Relaxed structures from a DFT study of Ru(cyclo[CCHCHCHCHCH]) adsorbed on Ru(0001)

They can include metastable forms and reference structures, such as a clean host or a free molecule. Learned potentials proposed many of the starting structures, and made any amorphous part.

A slab (C6H5Ru65), relaxed in rev-vdW-DF2 with the first 32 atoms held:
76
Lattice="10.8425 0 0 -5.4212 9.3898 0 0 0 25" pbc="T T F"
Ru 0 1.565 6
Ru 2.711 1.565 6
Ru 5.421 1.565 6
Ru 8.132 1.565 6
Ru -1.355 3.912 6
Ru 1.355 3.912 6
Ru 4.066 3.912 6
Ru 6.777 3.912 6
Ru -2.711 6.26 6
Ru 0 6.26 6
Ru 2.711 6.26 6
Ru 5.421 6.26 6
Ru -4.066 8.607 6
Ru -1.355 8.607 6
Ru 1.355 8.607 6
Ru 4.066 8.607 6
Ru 1.355 0.783 8.138
Ru 4.066 0.783 8.138
Ru 6.777 0.783 8.138
Ru 9.487 0.783 8.138
Ru 0 3.13 8.138
Ru 2.711 3.13 8.138
Ru 5.421 3.13 8.138
Ru 8.132 3.13 8.138
Ru -1.355 5.477 8.138
Ru 1.355 5.477 8.138
Ru 4.066 5.477 8.138
Ru 6.777 5.477 8.138
Ru -2.711 7.825 8.138
Ru 0 7.825 8.138
Ru 2.711 7.825 8.138
Ru 5.421 7.825 8.138
Ru -1.362 3.924 10.247
Ru 4.076 3.929 10.245
Ru 0.003 1.566 10.268
Ru 2.712 1.567 10.271
Ru 5.429 1.563 10.26
Ru 8.136 1.569 10.272
Ru 1.361 3.897 10.268
Ru 6.784 3.906 10.259
Ru 2.699 6.238 10.287
Ru -2.709 6.262 10.272
Ru 0.02 6.265 10.285
Ru 5.434 6.265 10.276
Ru -4.069 8.609 10.276
Ru -1.348 8.607 10.254
Ru 1.358 8.617 10.251
Ru 4.072 8.601 10.277
Ru 4.072 0.779 12.328
Ru 6.781 0.785 12.328
Ru 9.481 0.787 12.336
Ru 5.417 3.137 12.333
Ru 8.135 3.117 12.33
Ru 4.112 5.488 12.329
Ru 6.76 5.465 12.323
Ru 2.735 7.829 12.321
Ru 5.423 7.832 12.33
Ru -2.74 7.863 12.312
Ru 1.362 0.785 12.364
Ru -0.129 3.072 12.375
Ru 2.865 3.05 12.374
Ru -1.388 5.481 12.374
Ru -0.001 7.862 12.385
Ru 1.376 5.531 12.471
C 0.009 6.713 14.067
Ru 1.365 3.431 14.16
C -1.177 6.041 14.57
C 1.299 6.284 14.553
H -2.121 6.6 14.613
H 2.105 7.031 14.633
C 1.402 5.119 15.432
C -1.052 4.941 15.472
H -1.963 4.485 15.868
C 0.19 4.493 15.915
H 2.321 5.015 16.025
H 0.233 3.763 16.727

A slab (C6H5Ru65), relaxed in rev-vdW-DF2 with the first 32 atoms held:
76
Lattice="10.8425 0 0 -5.4212 9.3898 0 0 0 25" pbc="T T F"
Ru 0 1.565 6
Ru 2.711 1.565 6
Ru 5.421 1.565 6
Ru 8.132 1.565 6
Ru -1.355 3.912 6
Ru 1.355 3.912 6
Ru 4.066 3.912 6
Ru 6.777 3.912 6
Ru -2.711 6.26 6
Ru 0 6.26 6
Ru 2.711 6.26 6
Ru 5.421 6.26 6
Ru -4.066 8.607 6
Ru -1.355 8.607 6
Ru 1.355 8.607 6
Ru 4.066 8.607 6
Ru 1.355 0.783 8.138
Ru 4.066 0.783 8.138
Ru 6.777 0.783 8.138
Ru 9.487 0.783 8.138
Ru 0 3.13 8.138
Ru 2.711 3.13 8.138
Ru 5.421 3.13 8.138
Ru 8.132 3.13 8.138
Ru -1.355 5.477 8.138
Ru 1.355 5.477 8.138
Ru 4.066 5.477 8.138
Ru 6.777 5.477 8.138
Ru -2.711 7.825 8.138
Ru 0 7.825 8.138
Ru 2.711 7.825 8.138
Ru 5.421 7.825 8.138
Ru 2.711 1.565 10.245
Ru 8.152 1.572 10.239
Ru 0.004 6.239 10.239
Ru 0.013 1.567 10.271
Ru 5.439 1.565 10.277
Ru -1.357 3.913 10.275
Ru 1.36 3.901 10.271
Ru 4.066 3.91 10.278
Ru 6.777 3.909 10.277
Ru -2.707 6.261 10.277
Ru 2.704 6.263 10.267
Ru 5.42 6.261 10.277
Ru -4.064 8.609 10.278
Ru -1.346 8.592 10.277
Ru 1.349 8.611 10.273
Ru 4.06 8.611 10.267
Ru 9.457 0.775 12.32
Ru 8.127 3.102 12.328
Ru -0.05 3.158 12.337
Ru -1.333 5.496 12.328
Ru 1.347 5.507 12.32
Ru 4.055 5.529 12.328
Ru 6.77 5.482 12.325
Ru 5.371 7.808 12.328
Ru 1.333 0.766 12.375
Ru 4.065 0.783 12.373
Ru 6.841 0.91 12.406
Ru 2.714 3.157 12.374
Ru 5.445 3.174 12.351
Ru -0.078 7.705 12.406
Ru -2.737 7.782 12.352
Ru 2.737 7.809 12.358
Ru 0.449 9.13 14.208
C 2.835 0.069 14.433
C 4.066 2.203 14.434
C 1.575 0.778 14.546
C 4.119 0.75 14.485
C 1.584 2.212 14.534
C 2.821 2.939 14.546
H 4.991 2.759 14.662
H -2.605 8.379 14.663
H 0.668 2.741 14.823
H 0.709 0.255 14.96
H 2.841 3.949 14.96

A slab (C6H5Ru65), relaxed in rev-vdW-DF2 with the first 32 atoms held:
76
Lattice="10.8425 0 0 -5.4212 9.3898 0 0 0 25" pbc="T T F"
Ru 0 1.565 6
Ru 2.711 1.565 6
Ru 5.421 1.565 6
Ru 8.132 1.565 6
Ru -1.355 3.912 6
Ru 1.355 3.912 6
Ru 4.066 3.912 6
Ru 6.777 3.912 6
Ru -2.711 6.26 6
Ru 0 6.26 6
Ru 2.711 6.26 6
Ru 5.421 6.26 6
Ru -4.066 8.607 6
Ru -1.355 8.607 6
Ru 1.355 8.607 6
Ru 4.066 8.607 6
Ru 1.355 0.783 8.138
Ru 4.066 0.783 8.138
Ru 6.777 0.783 8.138
Ru 9.487 0.783 8.138
Ru 0 3.13 8.138
Ru 2.711 3.13 8.138
Ru 5.421 3.13 8.138
Ru 8.132 3.13 8.138
Ru -1.355 5.477 8.138
Ru 1.355 5.477 8.138
Ru 4.066 5.477 8.138
Ru 6.777 5.477 8.138
Ru -2.711 7.825 8.138
Ru 0 7.825 8.138
Ru 2.711 7.825 8.138
Ru 5.421 7.825 8.138
Ru 8.129 1.569 10.244
Ru 0.005 1.558 10.273
Ru 2.718 1.581 10.259
Ru 5.421 1.559 10.259
Ru -1.34 3.899 10.268
Ru 1.349 3.899 10.288
Ru 4.078 3.916 10.254
Ru 6.777 3.907 10.27
Ru -2.705 6.246 10.278
Ru 2.717 6.25 10.261
Ru 0 6.255 10.255
Ru 5.426 6.252 10.28
Ru -4.067 8.597 10.265
Ru -1.35 8.607 10.269
Ru 1.355 8.602 10.254
Ru 4.069 8.609 10.271
Ru 4.063 0.765 12.324
Ru 6.79 0.781 12.327
Ru 5.446 3.099 12.314
Ru 8.094 3.134 12.32
Ru -1.369 5.467 12.317
Ru 4.091 5.485 12.318
Ru 6.781 5.476 12.325
Ru -2.706 7.817 12.324
Ru 2.715 7.848 12.318
Ru -0.007 7.856 12.313
Ru 1.48 0.68 12.374
Ru 9.351 0.724 12.376
Ru 2.746 3.147 12.429
Ru 1.336 5.523 12.413
Ru 5.41 7.807 12.353
Ru -0.015 3.163 12.479
Ru 0.044 1.076 14.182
C 0.777 2.901 14.516
C 2.881 4.268 14.542
C 2.08 5.481 14.532
C 2.241 2.992 14.57
C -0.01 4.102 14.57
C 0.655 5.399 14.567
H 2.561 6.41 14.85
H -1.04 4.062 14.933
H 3.921 4.345 14.874
H 0.09 6.27 14.909
H 2.797 2.14 14.971

A slab (C6H5Ru65), relaxed in rev-vdW-DF2 with the first 32 atoms held:
76
Lattice="10.8425 0 0 -5.4212 9.3898 0 0 0 25" pbc="T T F"
Ru 0 1.565 6
Ru 2.711 1.565 6
Ru 5.421 1.565 6
Ru 8.132 1.565 6
Ru -1.355 3.912 6
Ru 1.355 3.912 6
Ru 4.066 3.912 6
Ru 6.777 3.912 6
Ru -2.711 6.26 6
Ru 0 6.26 6
Ru 2.711 6.26 6
Ru 5.421 6.26 6
Ru -4.066 8.607 6
Ru -1.355 8.607 6
Ru 1.355 8.607 6
Ru 4.066 8.607 6
Ru 1.355 0.783 8.138
Ru 4.066 0.783 8.138
Ru 6.777 0.783 8.138
Ru 9.487 0.783 8.138
Ru 0 3.13 8.138
Ru 2.711 3.13 8.138
Ru 5.421 3.13 8.138
Ru 8.132 3.13 8.138
Ru -1.355 5.477 8.138
Ru 1.355 5.477 8.138
Ru 4.066 5.477 8.138
Ru 6.777 5.477 8.138
Ru -2.711 7.825 8.138
Ru 0 7.825 8.138
Ru 2.711 7.825 8.138
Ru 5.421 7.825 8.138
Ru -0.007 1.567 10.251
Ru 2.734 1.568 10.258
Ru 5.42 1.564 10.273
Ru 8.139 1.566 10.259
Ru -1.358 3.913 10.261
Ru 1.367 3.91 10.268
Ru 4.063 3.902 10.282
Ru 6.78 3.9 10.277
Ru -2.699 6.261 10.268
Ru 0.007 6.256 10.267
Ru 2.722 6.267 10.284
Ru 5.414 6.251 10.267
Ru -4.064 8.598 10.253
Ru -1.346 8.603 10.267
Ru 1.362 8.607 10.254
Ru 4.069 8.611 10.265
Ru 1.388 0.743 12.334
Ru 4.114 0.759 12.325
Ru 6.753 0.799 12.329
Ru 5.433 3.128 12.33
Ru 8.108 3.121 12.315
Ru -1.364 5.498 12.317
Ru 1.363 5.513 12.326
Ru 6.778 5.477 12.322
Ru -2.712 7.781 12.318
Ru 0.034 7.828 12.332
Ru 9.474 0.791 12.368
Ru 2.693 3.117 12.41
Ru -0.048 3.175 12.394
Ru 4.058 5.477 12.356
Ru 5.532 7.726 12.4
Ru 2.65 7.811 12.41
Ru 4.224 8.468 14.221
C -0.094 0.868 14.286
C -0.501 2.279 14.439
C 1.332 0.61 14.478
C 2.293 1.684 14.544
C 1.897 3.056 14.554
C 0.463 3.336 14.555
H 3.315 1.428 14.844
H 9.321 2.484 14.776
H -3.759 9.014 14.816
H 2.566 3.791 15.008
H 0.133 4.289 14.977

A slab (C6H5Ru65), relaxed in rev-vdW-DF2 with the first 32 atoms held:
76
Lattice="10.8425 0 0 -5.4212 9.3898 0 0 0 25" pbc="T T F"
Ru 0 1.565 6
Ru 2.711 1.565 6
Ru 5.421 1.565 6
Ru 8.132 1.565 6
Ru -1.355 3.912 6
Ru 1.355 3.912 6
Ru 4.066 3.912 6
Ru 6.777 3.912 6
Ru -2.711 6.26 6
Ru 0 6.26 6
Ru 2.711 6.26 6
Ru 5.421 6.26 6
Ru -4.066 8.607 6
Ru -1.355 8.607 6
Ru 1.355 8.607 6
Ru 4.066 8.607 6
Ru 1.355 0.783 8.138
Ru 4.066 0.783 8.138
Ru 6.777 0.783 8.138
Ru 9.487 0.783 8.138
Ru 0 3.13 8.138
Ru 2.711 3.13 8.138
Ru 5.421 3.13 8.138
Ru 8.132 3.13 8.138
Ru -1.355 5.477 8.138
Ru 1.355 5.477 8.138
Ru 4.066 5.477 8.138
Ru 6.777 5.477 8.138
Ru -2.711 7.825 8.138
Ru 0 7.825 8.138
Ru 2.711 7.825 8.138
Ru 5.421 7.825 8.138
Ru -1.339 3.91 10.237
Ru 1.366 8.595 10.238
Ru -0.002 1.554 10.279
Ru 2.717 1.562 10.277
Ru 5.428 1.565 10.275
Ru 8.135 1.563 10.268
Ru 1.368 3.91 10.277
Ru 4.065 3.913 10.265
Ru 6.779 3.907 10.275
Ru -2.703 6.251 10.267
Ru 0.002 6.259 10.265
Ru 2.719 6.251 10.277
Ru 5.427 6.256 10.277
Ru -4.059 8.603 10.262
Ru -1.344 8.605 10.267
Ru 4.074 8.615 10.278
Ru 1.377 0.776 12.331
Ru 4.068 0.775 12.338
Ru 2.713 3.123 12.333
Ru 0.038 3.153 12.323
Ru -1.357 5.46 12.329
Ru 1.347 5.483 12.332
Ru 4.073 5.479 12.333
Ru 6.783 5.481 12.338
Ru -2.703 7.821 12.328
Ru 0.015 7.837 12.329
Ru 2.71 7.781 12.323
Ru 5.438 7.81 12.33
Ru 6.654 0.724 12.362
Ru 9.568 0.736 12.439
Ru 5.446 3.116 12.369
Ru 8.12 3.268 12.359
Ru 7.794 1.766 14.261
C 9.593 0.738 14.541
H -0.18 2.656 14.792
H 3.052 8.245 14.828
C -1.001 2.023 15.157
C 3.192 9.276 15.179
C 8.959 2.539 16.137
C 7.733 0.405 16.162
H -1.766 3.566 16.485
H 1.488 9.182 16.529
C 7.863 1.754 16.584
H 7.141 2.177 17.282
